Relaxed structures from a DFT study of Ge on Ru's site at the top of the slip by [001] on (110) in RuAl (Pm-3m)

They can include metastable forms and reference structures, such as a clean host or a free molecule. Learned potentials proposed many of the starting structures, and made any amorphous part.

A guest at one site (Al60GeRu59, net moment 1.3 μB), relaxed in r2SCAN with the slip held:
120
Lattice="0 8.4377 0 -8.9495 0 0 -1.4916 0 21.4073" pbc="T T T"
Al -4.473 0.001 1.02
Ru -8.949 2.109 1.031
Ru -5.973 2.109 1.022
Ru -2.978 2.109 1.021
Al -7.461 4.221 1.023
Al -4.473 4.218 1.02
Al -1.49 4.22 1.023
Ru -8.949 6.328 1.034
Ru -5.964 6.328 1.04
Ru -2.984 6.328 1.038
Al -7.461 8.436 1.023
Al -1.49 8.436 1.023
Al -7.46 2.109 3.141
Al -4.474 2.109 3.098
Al -1.491 2.109 3.14
Ru -8.95 4.223 3.126
Ru -5.966 4.222 3.122
Ru -2.983 4.222 3.124
Ru -8.95 8.433 3.126
Ru -5.966 8.435 3.122
Ru -2.983 8.435 3.124
Al -7.462 6.328 3.158
Al -4.473 6.328 3.163
Al -1.489 6.328 3.158
Al -7.459 0.001 5.233
Al -1.49 0 5.233
Ru -8.95 2.109 5.241
Ru -5.921 2.109 5.211
Ru -3.028 2.109 5.213
Al -7.459 4.218 5.233
Al -4.475 4.242 5.238
Al -1.49 4.218 5.233
Al -4.475 8.414 5.238
Ru -8.95 6.328 5.275
Ru -5.977 6.328 5.267
Ru -2.973 6.328 5.269
Al -7.357 2.109 7.202
Al -1.593 2.109 7.206
Ru -8.949 0.05 7.399
Ru -5.969 0.004 7.358
Ru -2.98 0.001 7.357
Al -4.472 2.109 7.417
Ru -8.949 4.169 7.399
Ru -5.969 4.215 7.358
Ru -2.98 4.218 7.357
Al -7.465 6.328 7.399
Al -4.477 6.328 7.376
Al -1.486 6.328 7.401
Ge -8.945 2.109 9.236
Al -4.473 0.094 9.331
Al -4.473 4.125 9.331
Al -7.407 4.342 9.349
Al -1.543 4.34 9.348
Al -7.407 8.315 9.349
Al -1.543 8.317 9.348
Ru -6.207 2.109 9.614
Ru -2.741 2.109 9.621
Ru -8.953 6.328 9.625
Ru -5.868 6.328 9.662
Ru -3.085 6.328 9.661
Ru -7.388 4.24 11.803
Ru -1.561 4.244 11.802
Ru -4.472 4.256 11.772
Ru -7.388 8.417 11.803
Ru -4.472 8.401 11.772
Ru -1.561 8.412 11.802
Al -8.959 2.109 11.936
Al -5.935 2.109 12.039
Al -3.011 2.109 12.043
Al -8.948 6.328 12.073
Al -5.956 6.328 12.108
Al -2.995 6.328 12.108
Al -8.949 0.005 13.94
Al -8.949 4.214 13.94
Al -5.96 0.002 13.999
Al -2.988 0.003 14.001
Ru -7.469 2.109 13.981
Ru -4.477 2.109 14.027
Ru -1.483 2.109 13.987
Al -5.96 4.217 13.999
Al -2.988 4.216 14.001
Ru -7.464 6.328 14.06
Ru -4.475 6.328 14.072
Ru -1.486 6.328 14.06
Ru -7.468 0.002 16.095
Ru -4.476 0.008 16.109
Ru -1.48 0.004 16.094
Al -8.948 2.109 16.107
Al -5.983 2.109 16.12
Al -2.969 2.109 16.118
Ru -7.468 4.217 16.095
Ru -4.476 4.211 16.109
Ru -1.48 4.215 16.094
Al -8.951 6.328 16.156
Al -5.966 6.328 16.155
Al -2.982 6.328 16.158
Al -8.95 0 18.212
Al -5.971 0.002 18.209
Ru -7.462 2.109 18.23
Ru -4.474 2.109 18.229
Ru -1.49 2.109 18.227
Al -8.95 4.219 18.212
Al -5.971 4.216 18.209
Al -2.978 4.22 18.207
Ru -7.457 6.328 18.245
Ru -4.476 6.328 18.247
Ru -1.49 6.328 18.245
Al -2.978 8.437 18.207
Ru -7.458 0.001 20.325
Ru -4.475 0.001 20.323
Al -8.955 2.109 20.331
Al -5.967 2.109 20.33
Al -2.978 2.109 20.329
Ru -7.458 4.218 20.325
Ru -4.475 4.218 20.323
Ru -1.492 4.221 20.324
Al -8.947 6.328 20.344
Al -5.966 6.328 20.346
Al -2.984 6.328 20.343
Ru -1.492 8.436 20.324

A guest at one site (Al60GeRu59, net moment 4.2 μB), relaxed in r2SCAN with the slip held:
120
Lattice="0 8.4377 0 -8.9495 0 0 -1.4916 0 21.4073" pbc="T T T"
Al -4.476 0 0.945
Al -7.47 0 0.997
Al -1.48 0 0.998
Ru -8.948 2.116 1.039
Ru -5.968 2.112 1.037
Ru -2.982 2.111 1.038
Al -7.467 4.219 1.027
Al -4.474 4.219 1.03
Al -1.484 4.219 1.028
Ru -8.948 6.322 1.039
Ru -5.968 6.326 1.037
Ru -2.982 6.327 1.038
Ru -5.921 0 3.045
Ru -3.03 0 3.046
Ru -8.95 0 3.106
Ru -5.98 4.219 3.126
Ru -2.968 4.219 3.128
Al -7.461 2.112 3.165
Al -4.475 2.136 3.164
Al -1.487 2.112 3.164
Ru -8.951 4.219 3.155
Al -7.461 6.325 3.165
Al -4.475 6.301 3.164
Al -1.487 6.326 3.164
Al -7.332 0 5.038
Al -1.617 0 5.037
Al -4.475 0 5.206
Al -7.474 4.219 5.249
Al -4.476 4.219 5.217
Ru -5.968 2.109 5.279
Ru -2.982 2.108 5.28
Al -1.476 4.219 5.251
Ru -5.968 6.328 5.279
Ru -2.982 6.329 5.28
Ru -8.949 2.023 5.353
Ru -8.949 6.415 5.353
Ge -8.942 0 7.056
Ru -6.045 0 7.33
Ru -2.905 0 7.327
Al -4.477 2.092 7.396
Al -7.404 2.201 7.418
Al -1.547 2.2 7.417
Ru -8.95 4.219 7.394
Ru -5.939 4.219 7.353
Ru -3.011 4.219 7.353
Al -7.404 6.237 7.418
Al -1.547 6.238 7.417
Al -4.477 6.345 7.396
Al -7.486 0 9.328
Al -4.474 0 9.276
Al -1.459 0 9.326
Al -7.427 4.219 9.349
Al -4.474 4.219 9.331
Al -1.522 4.219 9.351
Ru -5.985 2.085 9.603
Ru -2.964 2.083 9.602
Ru -5.985 6.353 9.603
Ru -2.964 6.355 9.602
Ru -8.953 2.116 9.666
Ru -8.953 6.322 9.666
Ru -4.473 0 11.731
Ru -7.462 0 11.759
Ru -1.49 0 11.758
Ru -7.475 4.219 11.792
Ru -4.478 4.219 11.758
Ru -1.466 4.219 11.794
Al -8.95 2.112 12.085
Al -5.97 2.114 12.056
Al -2.981 2.116 12.055
Al -8.95 6.325 12.085
Al -5.97 6.324 12.056
Al -2.981 6.321 12.055
Al -8.948 0 13.984
Al -5.962 0 13.971
Al -2.987 0 13.969
Ru -7.455 2.109 14.036
Ru -4.476 2.107 14.022
Ru -1.496 2.107 14.036
Al -8.949 4.219 14.004
Al -5.961 4.219 13.977
Al -2.988 4.219 13.978
Ru -7.455 6.329 14.036
Ru -4.476 6.33 14.022
Ru -1.496 6.33 14.036
Ru -7.456 0 16.092
Ru -4.474 0 16.09
Ru -1.495 0 16.09
Al -8.949 2.11 16.141
Al -5.961 2.108 16.14
Al -2.988 2.11 16.138
Ru -7.453 4.219 16.102
Ru -4.476 4.219 16.097
Ru -1.496 4.219 16.101
Al -8.949 6.327 16.141
Al -5.961 6.329 16.14
Al -2.988 6.327 16.138
Al -8.953 0 18.189
Al -5.964 0 18.194
Al -2.983 0 18.191
Ru -7.458 2.11 18.243
Ru -4.474 2.111 18.243
Ru -1.492 2.112 18.241
Al -8.947 4.219 18.204
Al -5.964 4.219 18.208
Al -2.988 4.219 18.205
Ru -7.458 6.328 18.243
Ru -4.474 6.327 18.243
Ru -1.492 6.326 18.241
Ru -7.467 0 20.299
Ru -4.467 0 20.302
Ru -1.491 0 20.306
Al -8.952 2.112 20.345
Al -5.965 2.11 20.343
Al -2.981 2.111 20.346
Ru -7.457 4.219 20.325
Ru -4.475 4.219 20.327
Ru -1.493 4.219 20.316
Al -8.952 6.325 20.345
Al -5.965 6.328 20.343
Al -2.981 6.326 20.346

A guest at one site (Al60GeRu59, net moment 5 μB), relaxed in r2SCAN with the slip held:
120
Lattice="0 8.4377 0 -8.9495 0 0 -1.4916 0 21.4073" pbc="T T T"
Al -7.466 0 1.027
Al -1.485 0 1.027
Ru -8.949 2.109 1.038
Ru -5.936 2.109 0.992
Ru -3.012 2.109 0.992
Al -7.466 4.219 1.027
Al -4.474 4.233 1.014
Al -1.485 4.219 1.027
Ru -5.973 6.328 1.026
Ru -2.977 6.328 1.026
Al -4.474 8.424 1.014
Ru -8.948 6.328 1.065
Al -7.377 2.109 3.038
Al -1.571 2.109 3.041
Ru -5.966 0.004 3.12
Ru -2.984 0.004 3.121
Ru -5.966 4.215 3.12
Ru -2.984 4.214 3.121
Al -4.474 6.328 3.121
Ru -8.95 0.054 3.186
Al -4.474 2.109 3.161
Ru -8.95 4.164 3.186
Al -7.454 6.328 3.156
Al -1.496 6.328 3.156
Al -4.476 0.049 5.226
Al -4.476 4.17 5.226
Al -7.372 4.337 5.223
Al -1.578 4.336 5.223
Al -7.372 8.319 5.223
Al -1.578 8.321 5.223
Ge -8.94 2.109 5.33
Ru -6.058 2.109 5.268
Ru -2.894 2.109 5.27
Ru -8.95 6.328 5.264
Ru -5.901 6.328 5.267
Ru -3.05 6.328 5.269
Ru -8.949 0.094 7.27
Ru -8.949 4.124 7.27
Ru -5.967 4.22 7.346
Ru -2.982 4.221 7.346
Ru -5.967 8.437 7.346
Ru -2.982 8.436 7.346
Al -4.476 2.109 7.373
Al -7.468 6.328 7.37
Al -4.478 6.328 7.42
Al -1.482 6.328 7.369
Al -7.351 2.109 7.536
Al -1.598 2.109 7.535
Al -1.482 0 9.302
Al -7.466 4.22 9.303
Al -4.474 4.236 9.317
Al -1.482 4.219 9.302
Al -7.466 8.436 9.303
Al -4.474 8.421 9.317
Ru -8.949 2.109 9.61
Ru -8.957 6.328 9.584
Ru -5.981 6.328 9.613
Ru -2.968 6.328 9.611
Ru -5.922 2.109 9.653
Ru -3.026 2.109 9.651
Ru -7.456 0 11.749
Ru -1.489 -0.001 11.747
Ru -7.456 4.219 11.749
Ru -1.489 4.219 11.747
Ru -4.476 0.006 11.757
Ru -4.476 4.213 11.757
Al -8.949 6.328 12.041
Al -8.949 2.109 12.056
Al -5.972 2.109 12.079
Al -2.982 2.109 12.077
Al -5.963 6.328 12.055
Al -2.989 6.328 12.054
Ru -7.463 2.109 14.03
Ru -4.475 2.109 14.034
Ru -1.488 2.109 14.027
Al -8.948 4.221 13.975
Al -5.967 4.22 13.981
Al -2.982 4.22 13.978
Ru -7.46 6.328 14.017
Ru -4.476 6.328 14.024
Ru -1.491 6.328 14.016
Al -8.948 8.435 13.975
Al -5.967 8.437 13.981
Al -2.982 8.436 13.978
Ru -4.475 -0.001 16.097
Al -8.951 2.109 16.134
Al -5.968 2.109 16.137
Al -2.979 2.109 16.132
Ru -7.46 4.221 16.095
Ru -4.475 4.22 16.097
Ru -1.491 4.222 16.092
Al -8.949 6.328 16.129
Al -5.967 6.328 16.134
Al -2.982 6.328 16.131
Ru -7.46 8.436 16.095
Ru -1.491 8.435 16.092
Al -5.967 0.001 18.201
Ru -7.464 2.109 18.231
Ru -4.467 2.109 18.231
Ru -1.491 2.109 18.235
Al -8.954 4.221 18.202
Al -5.967 4.218 18.201
Al -2.979 4.221 18.202
Ru -7.46 6.328 18.24
Ru -4.473 6.328 18.241
Ru -1.492 6.328 18.234
Al -8.954 8.436 18.202
Al -2.979 8.436 18.202
Al -8.958 2.109 20.336
Al -5.965 2.109 20.301
Al -2.974 2.109 20.336
Ru -7.461 4.221 20.316
Ru -4.472 4.221 20.316
Ru -1.492 4.224 20.323
Al -8.962 6.328 20.349
Al -5.966 6.328 20.34
Al -2.971 6.328 20.35
Ru -7.461 8.436 20.316
Ru -4.472 8.436 20.316
Ru -1.492 8.432 20.323

A guest at one site (Al60GeRu59, net moment 5 μB), relaxed in r2SCAN with the slip held:
120
Lattice="0 8.4377 0 -8.9495 0 0 -1.4916 0 21.4073" pbc="T T T"
Al -7.371 0 0.891
Al -1.579 0 0.892
Al -4.474 0 1.024
Ru -5.967 2.108 1.035
Ru -2.982 2.108 1.036
Al -7.467 4.219 1.029
Al -4.475 4.219 0.976
Al -1.485 4.219 1.029
Ru -5.967 6.33 1.035
Ru -2.982 6.33 1.036
Ru -8.949 2.037 1.108
Ru -8.949 6.401 1.108
Ge -8.953 0 3.095
Ru -6.051 0 3.122
Ru -2.895 0 3.126
Ru -8.95 4.219 3.135
Ru -5.897 4.219 3.118
Ru -3.054 4.219 3.12
Al -4.474 2.06 3.158
Al -7.376 2.225 3.159
Al -1.574 2.226 3.16
Al -7.376 6.212 3.159
Al -1.574 6.211 3.16
Al -4.474 6.378 3.158
Al -4.475 0 5.229
Ru -8.949 2.053 5.209
Al -7.45 4.219 5.225
Al -1.499 4.219 5.223
Ru -8.949 6.384 5.209
Al -7.378 0 5.344
Al -1.571 0 5.346
Ru -5.966 2.104 5.268
Ru -2.984 2.106 5.271
Al -4.477 4.219 5.262
Ru -5.966 6.333 5.268
Ru -2.984 6.332 5.271
Ru -8.948 0 7.345
Ru -8.949 4.219 7.313
Ru -5.97 4.219 7.349
Ru -2.978 4.219 7.348
Ru -5.944 0 7.383
Ru -3.005 0 7.383
Al -7.46 2.109 7.378
Al -4.477 2.117 7.396
Al -1.49 2.109 7.378
Al -7.46 6.328 7.378
Al -4.477 6.321 7.396
Al -1.49 6.329 7.378
Al -7.463 0 9.317
Al -1.486 0 9.315
Al -7.464 4.219 9.298
Al -4.474 4.219 9.311
Al -1.484 4.219 9.296
Al -4.473 0 9.351
Ru -8.952 2.117 9.605
Ru -5.971 2.113 9.624
Ru -2.978 2.114 9.622
Ru -8.952 6.321 9.605
Ru -5.971 6.325 9.624
Ru -2.978 6.324 9.622
Ru -1.489 0 11.75
Ru -7.456 4.219 11.742
Ru -1.493 4.219 11.739
Ru -7.45 0 11.753
Ru -4.478 0 11.777
Ru -4.478 4.219 11.752
Al -8.95 2.111 12.053
Al -5.967 2.112 12.063
Al -2.984 2.11 12.061
Al -8.95 6.327 12.053
Al -5.967 6.326 12.063
Al -2.984 6.327 12.061
Al -8.95 0 13.966
Al -5.968 0 13.98
Al -2.978 0 13.972
Ru -7.461 2.112 14.026
Ru -4.475 2.111 14.028
Ru -1.491 2.113 14.025
Al -8.947 4.219 13.966
Al -5.966 4.219 13.976
Al -2.985 4.219 13.97
Ru -7.461 6.326 14.026
Ru -4.475 6.327 14.028
Ru -1.491 6.325 14.025
Ru -7.465 0 16.084
Ru -4.469 0 16.086
Ru -1.49 0 16.087
Al -8.953 2.112 16.137
Al -5.966 2.109 16.135
Al -2.98 2.11 16.136
Ru -7.459 4.219 16.093
Ru -4.475 4.219 16.096
Ru -1.492 4.219 16.084
Al -8.953 6.326 16.137
Al -5.966 6.329 16.135
Al -2.98 6.327 16.136
Al -8.959 0 18.193
Al -5.966 0 18.156
Al -2.974 0 18.192
Ru -7.46 2.112 18.239
Ru -4.473 2.112 18.239
Ru -1.492 2.114 18.24
Al -8.963 4.219 18.204
Al -5.966 4.219 18.202
Al -2.97 4.219 18.205
Ru -7.46 6.326 18.239
Ru -4.473 6.326 18.239
Ru -1.492 6.324 18.24
Ru -7.425 0 20.27
Ru -4.507 0 20.271
Ru -1.492 0 20.315
Al -5.966 2.127 20.34
Ru -7.472 4.219 20.308
Ru -4.463 4.219 20.309
Ru -1.491 4.219 20.347
Al -5.966 6.31 20.34
Al -8.96 2.109 20.35
Al -2.972 2.11 20.351
Al -8.96 6.329 20.35
Al -2.972 6.328 20.351

A guest at one site (Al60GeRu59, net moment 4.7 μB), relaxed in r2SCAN with the slip held:
120
Lattice="0 8.4377 0 -8.9495 0 0 -1.4916 0 21.4073" pbc="T T T"
Al -4.474 0.048 1.02
Ru -6.049 2.109 1.037
Ru -2.893 2.109 1.038
Al -4.474 4.171 1.02
Al -7.382 4.333 1.019
Al -1.568 4.335 1.02
Ru -8.948 6.328 1.035
Ru -5.901 6.328 1.039
Ru -3.048 6.328 1.038
Al -7.382 8.324 1.019
Al -1.568 8.321 1.02
Ge -8.958 2.109 1.051
Ru -5.967 0.002 3.124
Ru -2.983 0.002 3.127
Ru -8.95 0.073 3.062
Ru -8.95 4.146 3.062
Ru -5.967 4.216 3.124
Ru -2.983 4.217 3.127
Al -7.467 6.328 3.149
Al -1.482 6.328 3.149
Al -4.474 2.109 3.153
Al -4.474 6.328 3.194
Al -7.373 2.109 3.283
Al -1.577 2.109 3.287
Al -7.465 0.001 5.224
Al -1.483 0 5.223
Al -7.465 4.218 5.224
Al -4.476 4.237 5.231
Al -1.483 4.219 5.223
Ru -8.948 6.328 5.242
Al -4.476 8.419 5.231
Ru -8.949 2.109 5.271
Ru -5.933 2.109 5.314
Ru -3.018 2.109 5.317
Ru -5.978 6.328 5.275
Ru -2.972 6.328 5.277
Ru -8.948 4.227 7.34
Ru -5.967 4.221 7.343
Ru -2.982 4.221 7.34
Ru -8.948 8.43 7.34
Ru -5.967 8.436 7.343
Ru -2.982 8.436 7.34
Al -7.467 2.109 7.392
Al -4.478 2.109 7.436
Al -1.482 2.109 7.392
Al -7.466 6.328 7.382
Al -4.477 6.328 7.389
Al -1.482 6.328 7.379
Al -1.489 0 9.305
Al -7.459 4.221 9.307
Al -4.473 4.221 9.309
Al -1.489 4.219 9.305
Al -7.459 8.436 9.307
Al -4.473 8.436 9.309
Ru -8.951 2.109 9.61
Ru -5.975 2.109 9.621
Ru -2.977 2.109 9.618
Ru -8.954 6.328 9.615
Ru -5.968 6.328 9.618
Ru -2.979 6.328 9.614
Ru -7.455 -0.001 11.75
Ru -7.455 4.219 11.75
Ru -1.491 4.221 11.746
Ru -1.491 8.435 11.746
Ru -4.475 0 11.75
Ru -4.475 4.219 11.75
Al -8.954 2.109 12.05
Al -5.967 2.109 12.057
Al -2.98 2.109 12.053
Al -8.949 6.328 12.057
Al -5.968 6.328 12.059
Al -2.986 6.328 12.055
Al -8.952 -0.001 13.973
Al -5.964 0.001 13.974
Al -2.98 0 13.974
Ru -7.464 2.109 14.016
Ru -4.471 2.109 14.015
Ru -1.491 2.109 14.02
Al -8.952 4.219 13.973
Al -5.964 4.218 13.974
Al -2.98 4.219 13.974
Ru -7.459 6.328 14.027
Ru -4.475 6.328 14.025
Ru -1.492 6.328 14.019
Al -8.957 2.109 16.126
Al -5.965 2.109 16.092
Al -2.976 2.109 16.125
Ru -7.46 4.221 16.09
Ru -4.473 4.221 16.092
Ru -1.492 4.223 16.094
Al -8.961 6.328 16.14
Al -5.965 6.328 16.135
Al -2.972 6.328 16.139
Ru -7.46 8.436 16.09
Ru -4.473 8.435 16.092
Ru -1.492 8.433 16.094
Al -8.958 0 18.209
Al -2.974 0 18.21
Ru -7.425 2.109 18.192
Ru -4.507 2.109 18.193
Ru -1.491 2.109 18.232
Al -8.958 4.219 18.209
Al -5.966 4.235 18.199
Al -2.974 4.219 18.21
Ru -7.467 6.328 18.229
Ru -4.466 6.328 18.23
Al -5.966 8.421 18.199
Ru -1.492 6.328 18.257
Al -8.872 2.109 20.222
Al -3.061 2.109 20.22
Ru -7.459 0.003 20.319
Ru -4.474 0.003 20.32
Al -5.965 2.109 20.347
Ru -7.459 4.216 20.319
Ru -4.474 4.216 20.32
Al -8.954 6.328 20.343
Al -5.966 6.328 20.307
Al -2.978 6.328 20.344
Ru -1.491 0.06 20.383
Ru -1.491 4.159 20.383
